Relaxed crystal structures

RbAgCu2Cl4 (I222), relaxed in HSEsol:
{"group": "I222", "cell": {"a": 6.633, "b": 7.68, "c": 8.143}, "sites": [["Rb", "2a", 0, 0, 0], ["Ag", "2c", 0, 0, 0.5], ["Cu", "4j", 0, 0.5, 0.1658], ["Cl", "8k", 0.249, 0.3276, 0.8206]]}

AgAuCl2 (R-3m), relaxed in HSEsol:
{"group": "R-3m", "cell": {"a": 4.001, "c": 22.097}, "sites": [["Au", "3a", 0, 0, 0], ["Ag", "3b", 0, 0, 0.5], ["Cl", "6c", 0, 0, 0.1024]]}

AgAuBr2 (C2/m), relaxed in HSEsol:
{"group": "C2/m", "cell": {"a": 7.682, "b": 4, "c": 7.152, "beta": 90.95}, "sites": [["Ag", "2a", 0, 0, 0], ["Au", "2d", 0.5, 0, 0.5], ["Br", "4i", 0.3432, 0, 0.2077]]}

AuBr (P42/ncm), relaxed in HSEsol:
{"group": "P4_2/ncm", "origin": 2, "cell": {"a": 4.261, "c": 12.835}, "sites": [["Au", "4d", 0, 0, 0], ["Br", "4e", 0.25, 0.25, 0.1494]]}

AgHg3Cl3 (P4/mmm), relaxed in HSEsol:
{"group": "P4/mmm", "cell": {"a": 4.426, "c": 10.336}, "sites": [["Cl", "1a", 0, 0, 0], ["Hg", "2g", 0, 0, 0.2484], ["Hg", "1b", 0, 0, 0.5], ["Ag", "1c", 0.5, 0.5, 0], ["Cl", "2h", 0.5, 0.5, 0.2312]]}

AgAuI2 (Ibam), relaxed in HSEsol:
{"group": "Ibam", "cell": {"a": 7.244, "b": 13.323, "c": 5.988}, "sites": [["Ag", "4a", 0, 0, 0.25], ["Au", "4d", 0.5, 0, 0], ["I", "8j", 0.2355, 0.1297, 0]]}

AgAuI2 (C2/c), relaxed in HSEsol:
{"group": "C2/c", "cell": {"a": 7.069, "b": 6.746, "c": 10.95, "beta": 91.77}, "sites": [["Au", "4a", 0, 0, 0], ["Ag", "4e", 0, 0.819, 0.25], ["I", "8f", 0.3085, -0.0258, 0.1281]]}

AgAuI2 (Cc), relaxed in r2SCAN:
{"group": "Cc", "cell": {"a": 10.871, "b": 10.904, "c": 7.353, "beta": 139.31}, "sites": [["Ag", "4a", 0, 0.8669, 0], ["Au", "4a", 0.6247, 0.8799, 0.7474], ["I", "4a", 0.3586, 0.8752, 0.2065], ["I", "4a", 0.9055, 0.881, 0.2889]]}

AgAu4I3Br2 (C2221), relaxed in HSEsol:
{"group": "C222_1", "cell": {"a": 29.046, "b": 6.945, "c": 6.351}, "sites": [["Ag", "4a", 0.2368, 0, 0], ["Au", "8c", 0.0511, -0.0035, 0.25], ["Au", "8c", 0.1525, -0.0024, 0.2639], ["I", "4b", 0, 0.2988, 0.25], ["Br", "8c", 0.1019, 0.7141, 0.2568], ["I", "8c", 0.1983, 0.3107, 0.2256]]}

AgAu4I5 (C2221), relaxed in HSEsol:
{"group": "C222_1", "cell": {"a": 7.066, "b": 6.835, "c": 28.119}, "sites": [["Ag", "4b", 0, 0.8125, 0.25], ["Au", "8c", 0.0066, 0.0002, 0.0511], ["Au", "8c", 0.0062, 1.0001, 0.1549], ["I", "4a", 0.3112, 0, 0], ["I", "8c", 0.7048, -0.0021, 0.103], ["I", "8c", 0.3138, 0.9727, 0.2028]]}

AgAu4I5 (C2), relaxed in r2SCAN:
{"group": "C2", "cell": {"a": 23.256, "b": 7.328, "c": 8.965, "beta": 109.83}, "sites": [["Ag", "4c", 0.2861, 0, 0.9043], ["Au", "4c", 0.053, -0.0115, 0.955], ["Au", "4c", 0.1544, -0.0166, 0.8435], ["Au", "4c", 0.3455, -0.0178, 0.6625], ["Au", "4c", 0.4499, -0.018, 0.5573], ["I", "2a", 0, 0.6884, 0], ["I", "4c", 0.1011, 0.2862, 0.8827], ["I", "4c", 0.2059, 0.686, 0.7982], ["I", "4c", 0.2937, 0.2825, 0.6968], ["I", "4c", 0.3995, 0.6846, 0.6172], ["I", "2b", 0, 0.7826, 0.5]]}

AgAu4I4Br (I212121), relaxed in HSEsol:
{"group": "I2_12_12_1", "cell": {"a": 20.153, "b": 12.647, "c": 5.912}, "sites": [["Ag", "4a", 0.2231, 0, 0.25], ["Br", "4b", 0.25, 0.1551, 0], ["Au", "8d", 0.0072, 0.1247, 0.2515], ["Au", "8d", 0.0067, 0.1222, 0.7501], ["I", "8d", 0.1129, 0.1341, 0.5019], ["I", "8d", 0.9015, 0.1221, 0.0018]]}

AgAu4I4Cl (I212121), relaxed in HSEsol:
{"group": "I2_12_12_1", "cell": {"a": 19.642, "b": 12.575, "c": 5.98}, "sites": [["Ag", "4a", 0.2345, 0, 0.25], ["Cl", "4b", 0.25, 0.1455, 0], ["Au", "8d", 0.006, 0.1245, 0.2507], ["Au", "8d", 0.0056, 0.1233, 0.7497], ["I", "8d", 0.1137, 0.1341, 0.5008], ["I", "8d", 0.8982, 0.1221, 0.0008]]}

AgAu3I4 (C2), relaxed in HSEsol:
{"group": "C2", "cell": {"a": 14.581, "b": 7.109, "c": 11.194, "beta": 112.9}, "sites": [["Ag", "4c", 0.2206, 0, 0.1028], ["Au", "4c", 0.1208, -0.0131, 0.299], ["Au", "4c", 0.1181, -0.0128, 0.5621], ["Au", "4c", 0.1051, -0.0104, 0.8149], ["I", "4c", 0.1266, 0.2879, 0.1773], ["I", "4c", 0.1299, 0.6893, 0.4361], ["I", "4c", 0.1122, 0.2923, 0.6878], ["I", "4c", 0.1233, 0.6893, 0.9502]]}

AgAuICl (Cc), relaxed in HSEsol:
{"group": "Cc", "cell": {"a": 10.724, "b": 10.802, "c": 6.484, "beta": 138.61}, "sites": [["Ag", "4a", 0, 0.8627, 0], ["Au", "4a", 0.6223, 0.8921, 0.7463], ["I", "4a", 0.3287, 0.8669, 0.1616], ["Cl", "4a", 0.9047, 0.9067, 0.2712]]}

AgAu4I4Cl (I212121), relaxed in r2SCAN:
{"group": "I2_12_12_1", "cell": {"a": 19.986, "b": 12.796, "c": 5.904}, "sites": [["Ag", "4a", 0.2406, 0, 0.25], ["Cl", "4b", 0.25, 0.1477, 0], ["Au", "8d", 0.0042, 0.1238, 0.2509], ["Au", "8d", 0.0039, 0.1231, 0.7501], ["I", "8d", 0.1129, 0.1314, 0.5011], ["I", "8d", 0.8956, 0.1236, 0.001]]}
